Relaxed structures: W3Rh on amorphous Al2O3

The learned potential PET-MAD made the oxide and the electrode by melting and quenching. DFT then relaxed the atoms toward forces of 0.1 eV/Å.

A periodic stack of oxide and electrode (Al58O87Rh20W59), relaxed in r2SCAN:
224
Lattice="10.5 0 0 0 10.5 0 0 0 26.6745" pbc="T T T"
O 7.508 8.454 0.028
Al 9.918 3.322 0.414
O 6.92 5.879 0.613
O 1.761 5.959 0.624
Al 0.112 6.319 0.737
O 9.049 1.879 1.107
O 1.202 3.167 1.142
O 4.384 1.598 1.182
O 3.948 4.493 1.266
O 2.455 9.483 1.284
Al 7.255 1.775 1.37
O 6.463 3.412 1.364
O 9.8 4.87 1.425
Al 4.847 10.26 1.42
O 6.603 0.107 1.537
Al 9.868 0.365 1.564
Al 7.155 8.92 1.729
O 5.385 8.474 1.794
O 0.1 7.754 1.878
Al 4.829 3.132 2.011
Al 2.648 5.441 1.997
O 0.793 0.969 2.321
Al 6.928 5.848 2.401
Al 1.728 8.283 2.357
O 8.795 9.757 2.6
O 2.95 7.082 2.708
O 7.725 7.451 2.653
Al 2.353 0.275 2.885
Al 1.259 2.778 2.89
O 4.091 10.341 3.03
Al 4.633 7.501 3.079
O 7.548 1.896 3.234
Al 9.525 4.629 3.174
O 5.382 5.916 3.246
Al 9.351 7.844 3.195
O 7.801 4.606 3.313
O 2.029 4.559 3.408
O 2.576 1.893 3.667
O 5.248 3.242 3.713
O 9.895 6.188 3.793
O 1.482 9.404 3.751
O 10.299 3.2 3.865
Al 8.023 0.388 4
Al 7.062 3.294 4.341
O 4.779 8.308 4.628
Al 4.932 10.076 4.565
Al 4.803 4.637 4.746
O 6.611 10.265 4.675
O 9.589 0.551 4.838
O 9.74 8.31 4.888
Al 0.255 9.73 5.083
Al 2.265 5.007 5.176
O 3.739 5.995 5.308
Al 2.817 1.953 5.461
Al 9.927 2.236 5.461
Al 9.945 6.629 5.503
O 3.65 0.348 5.55
O 3.347 3.634 5.606
O 6.323 4.542 5.573
O 8.21 2.769 5.663
O 1.116 1.864 5.959
O 0.865 5.662 5.975
Al 4.586 7.336 6.097
O 8.733 5.897 6.444
O 1.103 9.535 6.568
Al 2.818 9.901 6.833
Al 7.068 5.474 6.923
O 6.046 6.95 6.969
O 3.586 8.351 7.034
W 0.006 4.592 7.613
W 8.342 3.119 7.758
W 0.657 2.046 8.149
Rh 2.953 3.393 8.065
Rh 5.622 2.125 8.362
W 8.655 0.724 8.592
W 0.596 9.974 8.623
Rh 3.194 0.703 8.715
Rh 6.344 9.849 8.861
W 6.307 7.251 9.061
W 3.748 8.48 9.125
Rh 8.885 8.417 9.213
W 9.003 5.843 9.378
Rh 1.114 7.272 9.475
W 6.695 4.587 9.593
W 1.372 4.666 9.722
Rh 3.723 5.859 9.656
W 4.344 3.323 10.184
W 9.604 3.271 10.169
W 7.189 2.009 10.447
W 1.928 2.066 10.507
W 4.819 0.663 10.711
W 10.004 0.706 10.756
W 2.31 9.832 10.956
W 7.565 9.88 11.053
W 5.201 8.541 11.301
W 10.37 8.605 11.34
W 2.653 7.236 11.594
W 7.927 7.167 11.61
W 5.47 5.841 11.739
Rh 0.131 5.918 11.764
Rh 8.08 4.512 11.872
W 2.91 4.518 12.147
W 5.791 3.248 12.401
W 0.476 3.236 12.479
W 3.403 1.84 12.759
W 8.578 1.898 12.757
W 0.919 0.554 13.03
Rh 6.16 0.626 13.168
W 3.728 9.658 13.295
W 8.893 9.745 13.347
W 1.25 8.331 13.585
W 6.523 8.352 13.664
W 4.117 6.984 13.832
W 9.319 7.093 13.878
W 1.553 5.633 14.095
Rh 6.932 5.754 14.189
W 4.455 4.334 14.399
Rh 9.575 4.563 14.377
Rh 7.126 2.804 14.717
W 9.954 1.733 14.972
Rh 2.191 2.901 15.045
W 2.283 0.278 15.243
W 4.722 1.718 15.177
W 7.537 0.313 15.496
W 10.365 9.51 15.595
W 5.064 9.484 15.665
W 2.652 8.092 15.888
W 7.896 8.132 15.992
W 5.396 6.808 16.221
W 0.175 6.865 16.166
W 2.926 5.41 16.342
W 8.229 5.462 16.462
W 0.471 4.057 16.593
W 5.803 4.204 16.743
W 8.642 2.871 17.001
Rh 1.036 1.554 17.232
W 6.099 1.592 17.328
W 3.613 0.453 17.426
W 9.099 0.243 17.518
W 3.434 3.188 17.655
W 1.275 9.377 17.752
Rh 6.696 9.47 17.922
Rh 4.014 8.444 18.107
W 9.456 8.188 18.172
Rh 1.789 6.761 18.309
Rh 9.902 5.43 18.381
W 4.328 5.757 18.404
Rh 7.022 6.51 18.353
Al 1.127 2.197 19.557
O 2.581 3.269 19.591
Al 8.582 4.159 20.048
O 7.046 5.066 20.158
Al 2.338 4.939 20.254
O 9.36 8.038 20.28
O 3.682 8.666 20.294
O 10.464 3.299 20.443
O 8.155 2.438 20.5
O 4.073 5.461 20.538
Al 7.59 8.325 20.528
O 6.624 9.906 20.451
O 1.524 6.714 20.654
O 0.619 0.911 20.811
Al 7.092 1.092 20.967
Al 5.745 5.783 21.002
Al 5.099 9.214 21.097
O 9.52 5.371 21.264
Al 10.328 6.937 21.269
O 5.964 7.563 21.272
Al 9.641 1.792 21.352
Al 2.705 7.811 21.443
O 5.649 1.713 21.556
O 8.527 0.477 21.966
O 1.815 4.557 22.014
Al 1.587 0.352 22.189
Al 0.069 4.212 22.197
O 1.675 9.048 22.15
O 2.771 1.509 22.408
O 7.892 8.319 22.402
O 4.584 9.743 22.644
Al 4.373 1.918 22.655
O 10.036 2.65 22.831
O 6.157 5.609 22.75
O 3.384 6.855 22.822
O 4.396 3.72 23.016
Al 3.152 5.02 23.039
O 0.041 7.213 23.07
Al 6.626 7.293 23.15
Al 8.387 9.787 23.24
O 0.717 0.092 23.743
Al 6 4.127 23.658
Al 0.817 8.757 23.707
O 7.35 3.025 23.76
O 9.844 4.806 23.866
Al 5.251 9.9 24.217
O 6.991 10.225 24.218
O 5.068 1.323 24.273
Al 9.184 3.163 24.346
Al 9.417 6.429 24.299
O 5.444 8.039 24.401
O 9.509 9.016 24.382
Al 7.13 1.457 24.636
O 7.635 6.728 24.601
O 3.007 5.426 24.747
Al 3.634 7.179 24.651
O 8.9 1.329 24.78
O 2.292 8.489 24.978
Al 0.035 0.799 25.225
O 5.685 4.404 25.395
O 0.288 2.695 25.56
O 3.482 3.013 25.85
O 1.784 0.77 26.018
Al 4.716 1.677 26.024
O 8.579 3.851 26.006
O 9.903 7.024 25.973
Al 6.385 7.113 25.991
Al 9.125 8.659 26.037
Al 4.03 4.851 26.095
O 4.398 10.198 26.129
O 4.59 6.657 26.164
Al 2.623 9.756 26.213
O 6.527 1.789 26.259
Al 1.896 2.502 26.322
Al 6.986 4.249 26.569
O 10.014 10.066 26.67

A periodic stack of oxide and electrode (Al58O87Rh20W59), relaxed in r2SCAN:
224
Lattice="10.5 0 0 0 10.5 0 0 0 27.4062" pbc="T T T"
Al 0.862 0.544 0.11
O 9.544 10.351 0.06
O 6.674 3.515 0.239
Al 9.051 8.634 0.154
O 4.44 1.353 0.449
Al 6.159 1.847 0.524
O 9.44 4.321 0.456
O 6.582 6.01 0.612
Al 3.275 2.643 0.656
O 4.098 4.196 0.663
Al 3.967 10.133 0.755
Al 3.326 5.775 0.985
O 2.169 10.015 0.979
O 1.534 6.207 1.086
Al 7.767 4.791 1.228
Al 6.119 7.706 1.239
Al 1.481 8.15 1.162
Al 10.49 5.367 1.535
O 4.404 7.136 1.61
O 10.16 8.271 1.602
O 0.038 1.536 1.653
O 5.352 9.543 1.696
O 6.511 1.435 2.214
O 8.948 5.942 2.202
O 2.75 2.636 2.358
Al 1.016 2.61 2.687
O 7.098 7.939 2.723
O 8.47 10.138 2.714
O 0.638 4.338 2.797
O 2.299 8.111 2.842
Al 6.647 10.142 2.764
O 7.297 4.251 2.887
O 3.398 5.338 3.036
Al 9.146 8.511 3.118
Al 9.511 1.03 3.159
Al 3.722 7.056 3.238
Al 6.704 2.701 3.459
Al 3.456 3.697 3.659
Al 8.244 5.569 3.86
O 0.461 1.66 4.06
O 8.239 2.006 4.097
O 5.009 2.917 4.173
O 10.455 9.392 4.211
O 8.766 7.364 4.436
Al 1.475 8.468 4.357
O 6.337 9.69 4.416
Al 6.595 7.779 4.544
Al 0.87 5.026 4.586
O 4.737 7.576 4.566
O 2.035 3.631 4.81
O 9.597 4.9 4.789
O 1.316 6.757 4.875
O 6.837 5.934 5.031
O 2.622 9.27 5.464
Al 1.18 2.143 5.649
Al 8.228 2.006 5.944
Al 4.802 2.299 5.941
O 3.155 1.567 6.024
Al 4.021 8.318 6.013
Al 10.108 9.889 5.993
O 8.548 0.197 6.077
O 6.345 1.409 6.086
Al 6.694 10.11 6.118
O 7.294 8.327 6.231
O 10.019 2.689 6.347
Al 8.798 7.388 6.262
O 0.9 0.49 6.394
O 7.718 3.708 6.391
Al 9.44 4.388 6.501
Al 6.413 4.976 6.59
O 10.387 8.202 6.569
O 4.891 3.925 6.658
O 0.764 5.082 6.684
Al 1.247 6.88 6.847
O 3.069 7.061 6.797
O 5.039 9.494 6.838
Al 2.615 0.066 6.872
O 8.9 5.946 7.252
Rh 7.467 8.411 8.463
Rh 0.216 0.88 8.572
W 3.986 4.113 8.58
W 1.435 4.599 8.585
W 3.662 6.857 8.706
Rh 6.075 6.088 8.838
W 4.809 9.233 9.003
Rh 4.91 1.469 9.212
W 8.769 6.178 9.368
W 2.221 9.637 9.466
W 7.353 0.16 9.589
W 6.611 3.641 9.561
W 9.804 8.911 9.647
W 2.245 2.388 9.699
W 9.123 2.352 9.936
W 1.164 7.089 9.979
Rh 0.174 4.511 10.78
W 2.89 5.237 10.767
W 7.149 7.74 10.905
W 0.559 0.728 11.101
W 3.897 7.965 11.248
W 3.485 0.466 11.279
W 4.468 3.215 11.261
W 6.813 1.911 11.412
Rh 8.099 4.519 11.53
Rh 5.485 5.628 11.473
W 9.634 6.854 11.744
W 8.653 10.053 11.695
W 1.202 8.956 12.063
W 5.811 9.749 12.102
W 1.859 3.013 12.267
W 9.515 2.465 12.455
W 2.112 6.746 12.887
W 4.474 1.507 13.418
Rh 3.66 4.72 13.399
W 6.152 3.862 13.482
Rh 10.379 4.802 13.604
W 7.858 6.052 13.645
W 5.475 7.135 13.587
Rh 3.501 9.183 13.591
W 1.801 0.736 13.681
W 7.381 1.097 13.712
W 7.829 8.724 14.03
Rh 9.97 10.391 13.989
W 10.345 7.644 14.101
W 8.603 3.183 14.862
W 2.118 3.044 14.959
W 5.617 9.858 14.989
Rh 1.588 5.922 15.358
W 3.824 7.245 15.607
W 1.663 9.06 15.628
W 5.761 2.321 15.717
W 4.167 4.579 15.842
W 6.712 5.143 15.882
W 3.387 0.595 15.981
W 9.253 6.004 16.022
W 7.995 0.455 16.075
W 0.144 1.197 16.286
Rh 9.549 8.903 16.265
Rh 0.246 3.854 16.396
W 6.908 7.763 16.431
Rh 4.574 9.054 17.245
W 8.281 3.078 17.434
W 2.497 2.389 17.547
W 1.04 7.132 17.54
W 5.862 0.846 17.835
Rh 2.73 5.088 17.863
Rh 5.11 6.473 17.936
W 5.655 3.752 17.979
W 1.144 10.12 17.991
W 9.078 7.84 18.413
Rh 10.059 5.231 18.478
W 8.83 0.388 18.638
W 7.523 5.809 18.598
W 0.045 2.573 18.699
Rh 6.662 8.865 18.794
Rh 2.839 8.132 18.872
W 3.43 0.371 18.958
W 7.206 2.228 19.535
O 8.735 9.186 19.737
Al 1.248 6.701 20.429
Al 4.734 7.513 20.391
O 7.464 5.91 20.558
O 0.459 2.525 20.716
O 3.115 0.635 20.844
O 2.042 5.216 21.039
Al 10.281 0.906 21.084
O 4.896 5.804 21.183
O 0.622 9.836 21.244
O 6.773 3.12 21.258
Al 2.513 9.353 21.275
O 10.085 6.954 21.38
Al 6.376 4.862 21.643
Al 1.194 3.776 21.685
Al 8.392 6.739 21.843
O 4.42 8.673 21.793
Al 3.617 4.743 21.854
O 2.856 3.122 22.01
O 1.839 7.739 21.989
Al 10.409 8.514 22.238
O 7.448 0.759 22.609
Al 3.15 1.445 22.57
O 8.439 8.399 22.581
Al 6.219 2.152 22.734
O 10.169 1.097 22.943
O 5.223 3.902 22.889
O 0.187 4.381 22.92
O 7.476 5.612 22.927
O 2.654 10.175 23.039
O 4.821 1.045 23.07
Al 4.397 9.53 23.375
Al 7.535 9.679 23.414
O 3.374 5.536 23.481
Al 2.471 7.046 23.492
Al 8.688 1.542 23.811
O 0.345 9.055 23.843
O 7.472 2.879 23.907
Al 1.067 0.21 24.028
O 2.001 1.763 24.069
Al 4.499 4.51 24.415
Al 7.501 4.603 24.369
Al 0.217 5.198 24.404
O 3.544 8.143 24.396
O 6.019 9.349 24.363
O 1.077 6.72 24.532
O 8.412 10.436 24.765
O 9.047 4.92 25.132
O 6.006 4.931 25.299
Al 2.116 2.805 25.449
O 3.717 3.438 25.494
Al 0.629 8.361 25.487
O 0.863 4.053 25.639
O 9.286 2.14 25.695
O 0.979 10.341 25.805
Al 3.562 7.818 26.127
Al 6.227 9.567 26.174
Al 8.584 0.685 26.319
Al 9.736 3.726 26.258
O 9.727 7.776 26.284
O 4.078 6.227 26.688
O 4.544 9.223 26.69
O 6.845 0.692 26.761
O 1.952 8.053 26.777
Al 5.499 4.936 27.04
O 1.881 2.087 27.111
O 7.215 8.579 27.344

A periodic stack of oxide and electrode (Al58O87Rh20W59), relaxed in r2SCAN:
224
Lattice="10.5 0 0 0 10.5 0 0 0 27.5902" pbc="T T T"
O 4.165 5.309 0.044
O 10.384 7.384 0.041
O 4.82 2.338 0.229
O 6.97 4.1 0.313
O 5.974 10.351 0.348
Al 5.96 8.625 0.381
O 0.543 1.65 0.597
Al 5.289 4.045 0.611
Al 0.819 3.402 0.694
O 7.664 8.146 0.787
Al 2.618 5.299 0.915
O 0.508 9.63 1.144
O 4.522 8.176 1.242
Al 5.837 1.243 1.306
Al 8.097 3.526 1.462
O 9.859 3.989 1.506
O 2.375 3.642 1.631
O 1.809 6.56 1.834
Al 0.475 7.888 1.77
O 7.513 1.833 1.857
Al 0.857 0.613 2.064
O 5.021 4.012 2.397
O 9.445 7.017 2.41
Al 7.82 7.779 2.621
O 6.273 6.781 2.707
O 2.418 0.952 2.768
O 4.818 1.364 2.777
Al 3.441 2.706 2.777
Al 9.646 5.288 2.829
Al 4.69 7.623 2.847
O 7.955 4.625 2.872
Al 8.23 0.754 3.087
O 7.64 9.57 3.111
O 10.015 0.906 3.18
Al 6.234 5.056 3.228
O 1.124 8.219 3.541
O 3.808 6.298 3.638
Al 3.79 0.18 3.67
Al 1.966 6.557 3.654
O 0.548 5.395 3.886
O 4.351 8.996 3.963
O 2.839 3.092 4.428
O 7.851 7.504 4.563
O 8.046 1.191 4.795
O 6.394 4.997 4.947
Al 7.741 9.234 4.935
Al 10.003 0.862 5.056
Al 0.516 8.906 5.068
O 9.418 9.66 5.174
O 3.843 0.685 5.347
O 2.2 6.379 5.443
O 1.165 0.02 5.466
Al 3.89 5.915 5.501
Al 7.693 6.07 5.531
O 10.35 2.464 5.655
Al 1.494 3.109 5.74
O 9.235 5.298 5.739
Al 0.466 5.874 5.726
Al 3.99 2.532 5.801
Al 4.718 8.898 5.825
O 6.335 9.561 5.87
O 0.083 7.59 6.131
O 4.288 4.364 6.201
O 5.652 2.36 6.3
O 4.89 7.148 6.273
Al 7.281 1.638 6.37
Al 2.528 0.311 6.69
O 7.834 3.316 6.66
Al 6.12 4.136 6.667
O 0.872 4.447 6.666
O 2.541 2.181 6.818
O 3.216 9.098 6.776
Al 9.563 3.802 6.865
O 7.029 5.845 7.169
Rh 7.108 10.279 7.949
W 9.988 7.999 7.997
W 5.591 6.754 8.43
W 3.201 7.749 8.499
W 8.456 6.21 8.627
W 5.416 1.812 8.925
Rh 8.156 2.191 8.975
Rh 3.119 3.315 9.021
W 1.226 9.495 9.044
Rh 0.567 1.721 9.325
W 4.881 9.541 9.307
W 1.033 6.209 9.401
W 9.221 10.275 9.439
Rh 5.704 4.393 9.568
W 9.614 4.257 9.816
W 3.052 0.882 9.969
W 7.446 8.291 9.969
W 6.847 0.442 10.551
W 3.426 5.351 10.618
Rh 4.979 7.392 10.837
W 10.075 7.607 10.887
W 1.438 3.611 10.986
Rh 7.609 5.929 10.982
W 2.429 8.232 11.037
W 9.481 1.964 11.405
W 4.707 2.546 11.355
W 0.909 10.375 11.445
Rh 7.205 3.149 11.464
W 4.44 9.967 11.98
W 8.867 9.885 12.107
W 9.199 4.652 12.439
W 1.148 6.001 12.424
Rh 2.426 1.638 12.546
W 5.693 5.302 12.511
W 6.465 8.353 12.723
W 3.54 7.214 13.132
W 6.604 0.67 13.164
W 3.449 4.157 13.174
W 8.749 7.24 13.292
W 0.684 3.375 13.518
W 0.513 8.446 13.587
Rh 0.142 0.749 13.746
W 2.575 9.922 13.994
W 4.33 1.381 14.173
W 6.039 3.251 14.188
W 8.569 2.175 14.257
W 8.423 9.744 14.742
W 7.986 4.832 14.812
W 10.369 5.923 15.021
W 4.991 6.095 14.986
W 5.249 9.089 14.965
Rh 2.305 4.999 15.168
Rh 2.127 2.09 15.364
W 2.456 7.66 15.574
W 7.399 7.257 15.669
W 10.322 3.421 15.942
W 6.329 0.974 15.996
Rh 0.824 10.016 15.968
W 4.314 3.402 16.215
W 9.911 8.036 16.482
W 3.524 10.446 16.552
W 9.028 1.028 16.725
W 7.509 3.148 16.91
W 6.125 5.289 17.154
W 4.875 7.908 17.322
Rh 3.478 5.84 17.364
W 7.657 9.315 17.384
W 8.859 5.493 17.476
W 0.926 5.799 17.528
Rh 2.053 3.565 17.603
W 1.063 1.377 17.686
W 2.076 8.395 17.959
Rh 5.184 2.356 18.101
W 5.391 10.185 18.264
Rh 10.2 9.8 18.431
W 9.665 3.283 18.52
Rh 7.263 7.231 18.596
Rh 2.622 0.185 19.026
Rh 10.138 7.183 19.105
O 8.945 2.884 20.329
O 3.401 7.725 20.343
O 5.322 10.213 20.456
O 1.822 4.889 20.788
Al 2.273 6.526 20.87
O 0.738 7.469 21.125
Al 4.145 9.058 21.158
Al 1.068 9.215 21.234
Al 8.926 6.678 21.284
Al 6.249 0.846 21.434
Al 9.665 1.6 21.401
O 6.204 2.677 21.41
O 7.699 5.329 21.409
O 2.656 10.119 21.382
O 10.253 10.373 21.405
O 7.951 0.594 21.541
O 0.889 2.175 21.546
Al 7.87 3.525 21.649
O 3.33 2.636 21.773
Al 1.785 3.653 21.899
O 8.201 8.125 21.936
Al 2.307 1.197 22.014
Al 4.808 3.474 22.18
Al 8.777 9.691 22.204
O 4.875 5.255 22.266
O 2.534 6.591 22.738
O 9.07 2.647 22.774
Al 6.571 5.537 22.75
O 4.569 8.529 22.819
O 9.788 6.222 22.914
O 5.543 0.575 23.055
O 0.941 8.868 23.126
Al 0.884 7.107 23.171
Al 4.208 6.742 23.338
O 7.131 4.038 23.45
O 1.86 0.86 23.703
O 1.864 3.701 23.763
O 6.107 6.743 23.892
O 9.246 10.162 23.898
O 4.729 3.16 23.99
Al 4.99 9.68 24.236
Al 8.394 3.143 24.32
Al 0.543 10.163 24.269
Al 5.73 1.753 24.372
Al 3.368 4.038 24.744
Al 9.492 5.929 24.658
Al 1.472 2.227 24.776
O 3.853 5.733 24.942
O 0.636 6.544 24.949
O 6.738 9.371 24.879
O 7.445 1.702 24.964
Al 8.115 0.007 25.21
O 9.272 4.317 25.21
Al 6.833 7.625 25.176
O 3.961 8.602 25.303
O 4.739 0.716 25.364
O 0.201 1.3 25.531
O 8.493 7.209 25.597
O 0.995 9.392 25.822
O 2.814 2.729 25.897
Al 4.179 6.761 26.398
Al 2.644 9.081 26.372
Al 1.024 6.52 26.627
O 5.829 7.4 26.608
Al 3.796 1.388 26.681
O 9.038 9.947 26.657
O 2.558 7.34 26.932
Al 0.331 0.166 27.009
Al 8.918 8.192 27.118
O 2.722 0.134 27.184
O 1.315 4.878 27.305

A periodic stack of oxide and electrode (Al58O87Rh20W59), relaxed in r2SCAN:
224
Lattice="10.5 0 0 0 10.5 0 0 0 28.5746" pbc="T T T"
O 7.698 9.485 0.024
O 4.361 2.585 0.093
Al 3.432 1.064 0.191
Al 9.091 5.107 0.428
O 5.417 7.343 0.403
Al 1.837 5.344 0.489
O 4.773 10.271 0.467
Al 5.944 3.067 0.713
O 8.456 3.418 0.667
Al 4.154 8.626 0.666
Al 9.497 9.43 0.828
O 6.86 1.574 0.94
O 7.974 6.248 0.934
Al 6.469 10.371 0.919
O 9.571 0.67 1.03
O 0.194 4.849 1.029
O 0.858 9.34 1.127
O 2.049 6.925 1.352
Al 0.949 0.665 1.568
O 5.572 4.655 1.605
Al 6.434 6.35 1.61
Al 8.619 1.966 1.768
O 2.824 1.147 2.016
O 2.397 4.348 2.037
O 9.099 8.728 2.377
O 3.706 8.757 2.387
O 0.17 2.295 2.484
Al 0.691 4.002 2.549
O 6.414 9.577 2.508
Al 4.039 4.6 2.603
Al 2.689 7.386 2.904
O 7.835 1.992 3.3
O 4.029 6.231 3.269
O 6.714 7.082 3.252
O 0.64 10.449 3.371
Al 3.485 1.821 3.522
Al 7.704 8.732 3.519
Al 0.001 8.805 3.514
Al 4.893 9.532 3.503
O 4.424 3.358 3.772
O 4.886 0.76 3.921
O 10.403 4.495 3.964
O 1.361 7.723 4.025
Al 0.513 1.525 4.118
Al 6.651 1.304 4.35
Al 5.333 6.799 4.377
O 2.057 2.334 4.482
O 9.137 8.384 4.701
O 4.922 8.401 4.797
O 7.458 10.232 4.779
O 5.727 5.404 5.39
O 10.125 1.15 5.534
O 2.237 5.439 5.471
Al 5.032 3.683 5.552
Al 9.971 4.647 5.616
O 6.334 2.474 5.664
Al 2.18 3.723 5.818
Al 1.416 6.926 5.75
Al 8.804 0.01 5.907
O 8.312 4.313 6.119
O 10.236 6.339 6.092
Al 9.145 7.676 6.337
O 3.679 3.288 6.49
O 0.529 3.461 6.5
Al 7.036 5.456 6.626
O 1.489 8.249 6.876
O 7.644 7.049 7.028
O 9.456 9.268 7.04
O 8.296 1.272 7.052
Al 7.486 2.886 7.059
Al 10.194 1.994 7.274
O 6.288 4.24 7.666
O 0.696 0.618 7.939
Al 0.593 9.285 7.964
Rh 8.11 10.395 8.994
Rh 0.771 4.447 9.234
W 7.589 7.315 9.219
Rh 8.928 3.13 9.356
Rh 3.434 8.168 9.481
W 6.399 4.813 9.669
Rh 3.463 5.493 9.711
W 0.658 1.01 9.938
W 6.734 2.159 9.894
W 1.171 7.019 9.945
W 2.556 2.754 10.127
W 9.245 5.65 10.34
W 9.419 8.649 10.416
W 5.448 7.164 10.615
Rh 1.592 9.477 10.904
W 6.841 9.488 10.998
W 8.614 1.028 11.291
W 4.471 3.96 11.426
W 10.445 2.891 11.521
W 4.115 9.658 11.526
Rh 5.168 1.438 11.594
W 1.655 4.821 11.712
W 7.429 3.743 11.822
W 3.099 6.983 12.047
W 7.783 6.82 12.146
W 2.508 1.733 12.404
W 0.224 7.581 12.371
W 0.164 0.27 12.845
Rh 9.744 5.061 12.92
Rh 5.472 5.852 12.98
W 8.423 9.171 13.25
W 5.508 8.573 13.303
W 7.061 0.928 13.419
W 2.429 8.973 13.59
W 8.965 2.628 13.77
W 5.43 2.919 13.867
W 3.264 4.515 13.853
Rh 4.323 0.564 14.045
Rh 1.082 3.025 14.138
Rh 7.445 4.768 14.335
W 1.258 6.283 14.384
W 8.907 6.797 14.746
W 3.827 6.894 14.914
W 0.123 8.75 15.031
W 1.645 0.404 15.124
Rh 9.266 0.517 15.294
Rh 6.652 9.992 15.41
W 6.384 7.272 15.495
W 9.908 4.566 15.687
W 3.22 2.542 15.755
W 5.152 4.641 15.859
W 4.166 9.357 15.931
W 7.679 2.766 16.054
W 2.029 4.915 16.52
W 8.455 8.681 16.602
W 5.447 1.505 16.666
W 0.349 2.279 16.669
W 2.089 8.005 16.752
W 7.582 5.547 17.098
W 10.33 6.734 17.19
Rh 0.284 10.139 17.469
W 2.812 0.664 17.553
W 4.517 6.521 17.611
W 8.274 0.786 17.828
W 5.92 9.795 18.066
W 9.068 3.601 18.183
Rh 4.42 3.99 18.255
W 2.059 2.95 18.509
W 6.817 7.486 18.655
W 6.644 2.888 18.794
Rh 2.265 6.057 18.778
Rh 3.595 8.832 18.83
Rh 8.881 9.004 19.051
W 0.88 8.311 19.296
Rh 4.623 1.205 19.353
W 10.363 1.623 19.361
W 6.879 5.234 19.734
W 1.909 -0.001 19.901
W 7.049 0.535 19.998
Al 8.965 7.071 20.593
O 8.647 5.332 20.808
Al 9.756 3.894 20.957
O 0.209 7.43 21.041
O 10.205 2.049 21.304
O 0.812 4.574 21.251
O 3.446 3.668 21.534
O 2.11 0.566 21.935
O 8.096 0.213 21.991
O 6.266 5.551 22.082
O 8.105 7.626 22.097
Al 2.788 2.199 22.208
Al 4.76 4.573 22.249
Al 8.953 1.677 22.443
Al 2.019 4.811 22.412
O 8.482 3.373 22.491
Al 0.864 7.876 22.573
Al 8.477 9.189 22.79
O 2.512 8.505 22.876
O 3.546 5.686 22.962
Al 7.257 4.409 23.109
Al 3.157 10.201 23.09
Al 6.801 7.07 23.192
O 3.967 1.378 23.304
O 1.105 6.28 23.346
O 1.92 3.242 23.454
O 5.747 3.491 23.481
O 10.169 8.934 23.485
O 5.217 7.641 23.746
Al 3.489 7.261 23.801
O 7.263 8.892 24.045
O 9.275 1.405 24.185
O 7.548 5.75 24.282
Al 5.121 2.087 24.45
O 3.962 9.74 24.586
Al 5.656 9.177 24.747
Al 0.552 5.73 24.9
O 6.345 0.859 24.994
O 9.847 4.435 24.96
Al 2.366 3.277 25.151
Al 9.956 2.709 25.253
Al 10.291 8.874 25.296
Al 8.066 0.753 25.392
O 2.007 4.946 25.505
O 9.964 7.062 25.47
O 2.928 7.456 25.494
O 4.06 3 25.676
O 1.082 2.192 25.83
Al 8.543 5.935 25.778
O 1.181 9.714 25.973
O 8.824 9.727 25.987
Al 3.367 9.168 26.283
O 8.624 2.169 26.405
O 5.247 8.659 26.43
O 4.729 5.74 26.663
Al 2.852 6.047 26.663
O 7.453 7.145 26.68
Al 1.593 0.741 26.799
O 3.316 0.422 26.923
O 8.789 4.893 27.223
Al 5.717 7.106 27.157
Al 4.488 3.903 27.26
Al 8.34 8.546 27.285
Al 7.99 3.348 27.514
O 6.285 3.64 27.587
O 1.361 6.456 27.622
O 3 4.651 27.922
O 9.912 8.29 28.039
O 2.942 8.508 27.973
O 1.561 1.187 28.492
Al 1.261 7.993 28.567
